Relaxed surfaces of WS2 (P63/mmc)

Miller indices refer to the conventional cell with roughly a = 3.2 Å, c = 12.3 Å. A slab's termination, or an adsorbate's site, needn't be the most stable one. Unless it was free, the lattice is the bulk crystal's, which may come from another functional.

A (0001) slab with CO added as an adsorbate (1 C, 1 O, 16 S and 8 W atoms), relaxed in r2SCAN+rVV10 with the first 12 atoms held:
26
Lattice="6.3399 0 0 -3.17 5.4905 0 0 0 24.1113" pbc="T T F"
S 0 1.83 6.12
S 3.17 1.83 6.12
S -1.585 4.575 6.12
S 1.585 4.575 6.12
W 1.585 0.915 7.683
W 4.755 0.915 7.683
W 0 3.66 7.683
W 3.17 3.66 7.683
S 0 1.83 9.246
S 3.17 1.83 9.246
S -1.585 4.575 9.246
S 1.585 4.575 9.246
S 1.584 0.909 12.378
S 4.756 0.909 12.378
S 0 3.654 12.379
S 3.17 3.655 12.377
W 0 1.824 13.943
W 3.17 1.826 13.939
W -1.585 4.569 13.942
W 1.585 4.569 13.942
S 1.588 0.909 15.502
S 4.753 0.909 15.502
S 0 3.655 15.506
S 3.17 3.654 15.505
C -0.011 0.676 18.632
O 0.007 1.789 18.808

A (0001) slab (16 S and 8 W atoms), relaxed in HSE06+D4 with the first 12 atoms held:
24
Lattice="6.3399 0 0 -3.17 5.4905 0 0 0 24.1113" pbc="T T F"
S 0 1.83 6.12
S 3.17 1.83 6.12
S -1.585 4.575 6.12
S 1.585 4.575 6.12
W 1.585 0.915 7.683
W 4.755 0.915 7.683
W 0 3.66 7.683
W 3.17 3.66 7.683
S 0 1.83 9.246
S 3.17 1.83 9.246
S -1.585 4.575 9.246
S 1.585 4.575 9.246
S 1.585 0.915 12.253
S 4.755 0.915 12.253
S 0 3.66 12.253
S 3.17 3.66 12.253
W 0 1.83 13.8
W 3.17 1.83 13.8
W -1.585 4.575 13.8
W 1.585 4.575 13.8
S 1.585 0.915 15.349
S 4.755 0.915 15.349
S 0 3.66 15.349
S 3.17 3.66 15.349

A (0001) slab with CO added as an adsorbate (1 C, 1 O, 16 S and 8 W atoms), relaxed in HSE06+D4 with the first 12 atoms held:
26
Lattice="6.3399 0 0 -3.17 5.4905 0 0 0 24.1113" pbc="T T F"
S 0 1.83 6.12
S 3.17 1.83 6.12
S -1.585 4.575 6.12
S 1.585 4.575 6.12
W 1.585 0.915 7.683
W 4.755 0.915 7.683
W 0 3.66 7.683
W 3.17 3.66 7.683
S 0 1.83 9.246
S 3.17 1.83 9.246
S -1.585 4.575 9.246
S 1.585 4.575 9.246
S 1.586 0.916 12.213
S 4.758 0.917 12.213
S 0.002 3.661 12.213
S 3.172 3.663 12.212
W 0.002 1.832 13.761
W 3.172 1.833 13.758
W -1.583 4.576 13.76
W 1.587 4.576 13.76
S 1.59 0.916 15.307
S 4.755 0.916 15.307
S 0.002 3.663 15.31
S 3.172 3.662 15.31
C 0.017 0.91 18.459
O 0.005 2.021 18.621
